Relaxed point defects in Cs3As2Cl9 (R3m)

Each is one defect in a periodic cell, named by the atoms that it adds and removes. Nearby atoms may have rearranged, and its site needn't be the most stable one. Unless it was free, the lattice is the bulk crystal's, which may come from another functional.

S in place of one Cl atom (As8Cl35Cs12S, charge -1), loosely relaxed in r2SCAN+rVV10:
56
Lattice="-7.2607 -4.1919 9.0026 0 8.3839 9.0026 -7.2607 4.1919 -9.0026" pbc="T T T"
Cl -9.035 3.133 -6.047
Cl -5.443 3.149 -5.989
Cl -7.289 6.283 -5.997
As -10.859 2.074 -4.272
As -3.605 2.089 -4.255
Cs -7.211 4.308 -3.097
Cs -7.256 -0.009 0.047
Cl -8.955 3.187 0.005
Cl -5.57 3.212 -0.018
Cl -7.322 6.158 0.025
Cs -3.689 6.316 -0.032
As -7.268 4.184 1.262
Cl -9.052 -1.043 3.02
Cl -5.443 -1.047 3.008
Cs -10.966 2.142 2.987
Cl -7.25 2.066 3.027
Cs -3.634 2.075 2.978
Cl -9.078 5.234 3.015
Cl -12.721 5.267 3.002
Cl -5.402 5.252 2.964
Cl -10.858 8.346 2.96
Cl -3.609 8.33 2.969
Cs -7.246 8.38 2.982
S -1.626 5.13 3.058
As -7.244 4.169 4.75
As -0.175 4.293 4.653
Cl -10.845 -0.133 5.949
Cl -3.574 -0.106 5.913
Cs -10.969 6.176 5.906
Cs -3.654 6.295 5.903
Cl -9.13 9.459 5.946
Cs -7.216 -0.033 6.012
Cl -8.935 3.168 5.955
Cl -5.507 3.177 5.968
Cl -1.842 3.215 5.962
Cl -7.264 6.19 5.966
Cl -5.362 9.482 5.967
Cl -12.533 3.037 6.069
Cl -5.455 -1.044 8.912
Cs -7.229 -4.073 9.029
Cs -3.722 1.998 9.033
Cl -12.627 5.348 9.027
Cl -9.201 5.307 8.983
Cl -5.329 5.292 8.99
Cl -1.924 5.294 8.989
Cl -10.876 8.248 9.006
Cl -3.622 8.246 8.988
Cl -9.096 -0.931 9.082
Cl -7.373 2.05 9.081
As -10.893 6.292 10.265
As -3.607 6.268 10.251
As -7.414 0.085 10.402
Cs -7.242 4.212 11.982
Cl -5.329 5.24 14.914
Cl -7.34 2.085 14.965
Cl -9.137 5.273 14.967

S in place of one Cl atom (As8Cl35Cs12S, charge +1), loosely relaxed in r2SCAN+rVV10:
56
Lattice="-7.2607 -4.1919 9.0026 0 8.3839 9.0026 -7.2607 4.1919 -9.0026" pbc="T T T"
Cl -7.238 6.343 -6.121
Cl -5.436 3.146 -5.978
Cl -9.055 3.157 -5.986
As -10.871 2.083 -4.221
As -3.613 2.083 -4.231
Cs -7.24 4.185 -3.091
Cs -3.718 6.336 -0.052
Cs -7.256 -0.011 0.04
Cl -8.959 3.212 0.043
Cl -5.557 3.206 0.01
Cl -7.272 6.154 -0.001
Cs -10.863 6.295 0.034
Cs -7.249 12.534 0.034
As -7.247 4.184 1.273
S -1.655 5.117 2.919
Cl -12.75 5.184 2.877
Cl -5.437 -1.057 3.001
Cl -9.069 -1.047 2.994
Cs -3.698 2.014 2.984
Cs -10.845 2.062 2.996
Cl -7.258 2.086 2.992
Cl -9.09 5.221 3.019
Cl -5.332 5.194 3.006
Cl -3.582 8.324 3.018
Cl -10.896 8.352 3.025
Cs -7.241 8.379 2.981
As -0.116 4.253 4.602
As -7.241 4.186 4.756
Cl -12.828 3.223 5.834
Cl -1.73 3.233 5.828
Cs -7.246 -0.016 5.882
Cs -10.883 6.277 5.915
Cl -10.862 -0.109 5.989
Cl -3.619 -0.102 6.005
Cl -8.962 3.185 5.964
Cl -5.522 3.18 5.985
Cl -7.25 6.185 5.954
Cs -3.68 6.319 5.96
Cl -9.14 9.475 5.981
Cl -5.353 9.482 5.98
Cl -12.601 5.311 8.989
Cl -9.182 5.294 8.998
Cl -5.332 5.293 9.022
Cl -1.918 5.293 8.989
Cl -10.883 8.246 9.023
Cl -3.623 8.249 9.025
Cl -8.957 -0.937 9.109
Cl -5.691 -0.902 9.139
Cl -7.314 1.926 9.11
As -10.88 6.277 10.264
As -3.619 6.276 10.276
As -7.419 0.08 10.409
Cs -7.242 4.292 11.988
Cl -7.306 1.977 14.816
Cl -9.137 5.285 15.007
Cl -5.349 5.293 15.015

S in place of one Cl atom (As8Cl35Cs12S, atomic moments summing to 0.8 μB), loosely relaxed in r2SCAN+rVV10:
56
Lattice="-7.2607 -4.1919 9.0026 0 8.3839 9.0026 -7.2607 4.1919 -9.0026" pbc="T T T"
Cl -7.256 6.292 -6.073
Cl -9.049 3.144 -6
Cl -5.439 3.145 -5.983
As -10.865 2.079 -4.233
As -3.614 2.082 -4.242
Cs -7.23 4.246 -3.106
Cs -3.707 6.327 -0.06
Cs -14.505 0.027 0.035
Cl -8.963 3.202 0.026
Cl -5.563 3.207 -0.007
Cl -7.292 6.158 0.009
Cs -10.914 6.254 0.036
Cs -7.257 -0.009 0.053
As -7.259 4.185 1.267
Cl -12.715 5.233 2.926
Cl -5.44 -1.053 3.011
Cl -9.066 -1.043 3.007
Cs -3.66 2.048 2.98
Cs -10.91 2.109 2.995
Cl -7.258 2.077 3.008
S -1.64 5.126 2.968
Cl -9.076 5.235 3.02
Cl -5.372 5.225 2.99
Cl -3.596 8.327 3.002
Cl -10.879 8.353 3.01
Cs -7.243 8.377 2.984
As -0.12 4.258 4.622
As -7.242 4.184 4.755
Cs -7.238 -0.018 5.932
Cl -12.717 3.152 5.947
Cl -1.766 3.222 5.888
Cs -10.926 6.23 5.897
Cs -3.657 6.299 5.934
Cl -10.861 -0.116 5.968
Cl -3.604 -0.104 5.976
Cl -8.96 3.179 5.963
Cl -5.513 3.176 5.977
Cl -7.257 6.189 5.968
Cl -9.135 9.465 5.974
Cl -5.358 9.48 5.976
Cl -5.594 -0.963 9.022
Cl -12.614 5.327 9.009
Cl -9.191 5.3 8.994
Cl -5.331 5.293 9.017
Cl -1.917 5.292 9.001
Cl -10.883 8.249 9.022
Cl -3.623 8.248 9.018
Cl -9.018 -0.938 9.07
Cl -7.339 1.982 9.067
As -10.887 6.283 10.266
As -3.614 6.272 10.275
As -7.415 0.083 10.382
Cs -7.238 4.245 11.981
Cl -7.308 2.013 14.887
Cl -9.137 5.278 14.985
Cl -5.342 5.272 14.984
